Relaxed structures: F-43m NbFeSb(110) on Amm2 BaTiO3(010)

1 cell of NbFeSb(110) on 1 of BaTiO3(010), with [1-10] along [100]; the film is strained by −3.8% and −5.0% in the plane and +3.9% along its normal. The learned potential PET-MAD placed the film on the substrate, for up to three pairs of terminations. DFT then relaxed up to 6 Å on each side of the interface, with the rest of the substrate held and the rest of the film rigid, and the same atoms of each slab alone.

The interface (7 Ba, 11 Fe, 11 Nb, 21 O, 11 Sb and 7 Ti atoms), relaxed in r2SCAN+rVV10:
68
Lattice="3.9716 0 0 0 5.6833 0 0 0 57.6" pbc="T T F"
O 1.984 1.417 7.145
Ba 0.003 0.006 8.205
O 3.967 3.015 8.302
Ti 1.995 2.628 8.388
O 1.982 4.432 9.688
O 1.986 1.513 9.808
O 3.968 0.065 11.137
Ti 1.992 5.599 11.134
Ba 0.003 2.854 11.187
O 1.986 1.513 12.598
O 1.986 4.354 12.551
Ba 0 0.007 13.992
Ti 1.986 2.783 13.992
O 0 2.919 13.992
O 1.986 1.513 15.385
O 1.986 4.354 15.432
O 0 0.078 16.826
Ba 0 2.849 16.826
Ti 1.986 5.625 16.826
O 1.986 4.354 18.22
O 1.986 1.513 18.266
Ba 0 0.007 19.66
Ti 1.986 2.783 19.66
O 0 2.919 19.66
O 1.978 1.506 21.067
O 1.98 4.361 21.159
Ti 2.039 0.007 22.499
O 3.935 0.107 22.536
Ba 0.015 2.913 22.453
O 1.974 1.596 23.865
O 1.954 4.491 24.027
Ti 2.046 2.85 25.167
O 3.926 3.049 25.269
Ba 0.003 0.114 25.508
O 1.948 1.636 26.577
Sb 1.965 4.597 28.429
Nb 1.962 1.743 28.553
Fe 3.949 3.028 28.722
Fe 1.963 0.113 30.734
Nb 3.949 4.377 30.701
Sb 3.949 1.563 30.763
Nb 1.963 1.553 32.905
Fe 3.949 2.944 32.916
Sb 1.964 4.433 32.894
Fe 1.963 0.105 35.072
Sb 3.949 1.586 35.073
Nb 3.95 4.389 35.072
Nb 1.964 1.547 37.242
Fe 3.949 2.946 37.243
Sb 1.963 4.427 37.244
Fe 1.963 0.105 39.414
Sb 3.949 1.586 39.415
Nb 3.95 4.389 39.413
Nb 1.964 1.547 41.584
Fe 3.949 2.946 41.585
Sb 1.963 4.427 41.585
Fe 1.963 0.105 43.756
Sb 3.949 1.586 43.756
Nb 3.95 4.389 43.755
Nb 1.964 1.554 45.894
Fe 3.948 2.958 45.889
Sb 1.962 4.436 45.953
Sb 3.948 1.589 48.025
Fe 1.961 0.135 48.09
Nb 3.948 4.408 48.166
Fe 3.949 2.938 50.098
Nb 1.961 1.597 50.165
Sb 1.96 4.492 50.463

The strained slab of F-43m NbFeSb(110) alone (11 Fe, 11 Nb and 11 Sb atoms), relaxed in r2SCAN+rVV10:
33
Lattice="3.9716 0 0 0 5.6833 0 0 0 35.84" pbc="T T F"
Sb 1.969 4.553 6.83
Nb 1.968 1.623 7.196
Fe 3.954 2.976 7.228
Fe 1.969 0.156 9.2
Nb 3.955 4.401 9.151
Sb 3.954 1.596 9.315
Nb 1.969 1.595 11.437
Fe 3.955 2.984 11.426
Sb 1.969 4.475 11.376
Fe 1.968 0.144 13.578
Sb 3.954 1.625 13.579
Nb 3.955 4.428 13.577
Nb 1.969 1.587 15.748
Fe 3.954 2.986 15.749
Sb 1.968 4.467 15.749
Fe 1.968 0.144 17.92
Sb 3.954 1.625 17.92
Nb 3.955 4.428 17.919
Nb 1.969 1.587 20.09
Fe 3.954 2.986 20.09
Sb 1.968 4.467 20.091
Fe 1.968 0.144 22.261
Sb 3.954 1.625 22.262
Nb 3.955 4.428 22.261
Nb 1.97 1.594 24.399
Fe 3.954 2.997 24.394
Sb 1.967 4.476 24.459
Sb 3.953 1.629 26.531
Fe 1.967 0.175 26.596
Nb 3.954 4.447 26.671
Fe 3.954 2.977 28.603
Nb 1.966 1.637 28.67
Sb 1.965 4.531 28.969
